Relaxed point defects in FeSb2O4 (P42/mbc)

Each is one defect in a periodic cell, named by the atoms that it adds and removes. Nearby atoms may have rearranged, and its site needn't be the most stable one. Unless it was free, the lattice is the bulk crystal's, which may come from another functional.

One interstitial O atom (Fe8O33Sb16, net moment 2 μB), relaxed in r2SCAN+U with the lattice free:
57
Lattice="8.5277 -0.0645 5.9954 -0.0034 8.6521 5.9092 -8.4907 -0.022 5.9434" pbc="T T T"
O 3.249 0.887 2.927
Sb -1.333 1.501 2.884
Fe 4.188 -0.037 4.435
O -2.602 1.408 4.41
O 1.424 2.615 4.423
Fe -0.031 4.32 4.489
O -5.026 1.205 5.828
Sb -2.778 2.834 5.835
O 3.431 1.159 5.876
Sb -6.95 1.452 5.916
O -0.846 3.096 5.926
Sb 1.473 1.418 6.006
O 0.815 5.559 6.046
Sb -1.563 7.133 6.016
Fe -4.16 -0.019 7.357
O 5.819 1.458 7.419
O -2.715 1.617 7.44
O 1.643 2.856 7.401
Fe 0.012 4.309 7.448
O -1.759 5.681 7.351
O 2.803 7.031 7.425
Fe 4.189 -0.065 7.47
O -6.874 2.715 7.468
O -4.557 4.964 7.591
Sb -3.126 5.605 8.84
O -3.29 7.567 8.769
O 3.034 0.873 8.91
Sb -1.364 1.489 8.911
O 7.335 3.37 8.906
Sb 5.66 5.84 8.941
Sb 1.404 7.119 8.865
Sb -5.592 2.811 9.004
Sb 2.908 2.803 8.96
O -0.995 3.403 9.007
O -7.297 5.172 9.044
O 1.221 5.17 9.051
O 2.666 7.355 10.345
Fe -4.226 8.575 10.291
O -2.723 1.485 10.398
O 1.539 2.76 10.433
O -5.84 7.16 10.395
Fe 0.08 4.367 10.507
O 6.966 5.814 10.456
O -1.211 5.823 10.554
O -0.797 3.069 11.846
Sb -5.742 5.755 11.82
O 5.043 7.473 11.791
Sb -2.732 2.816 11.911
Sb -1.365 7.167 11.944
O -3.305 7.406 11.877
O 1.086 5.162 12.02
Sb 3.041 5.664 11.954
O 2.561 7.158 13.252
Fe 0.112 4.201 13.486
O -1.42 5.873 13.485
Sb 1.374 7.043 14.857
O -3.068 7.763 14.93
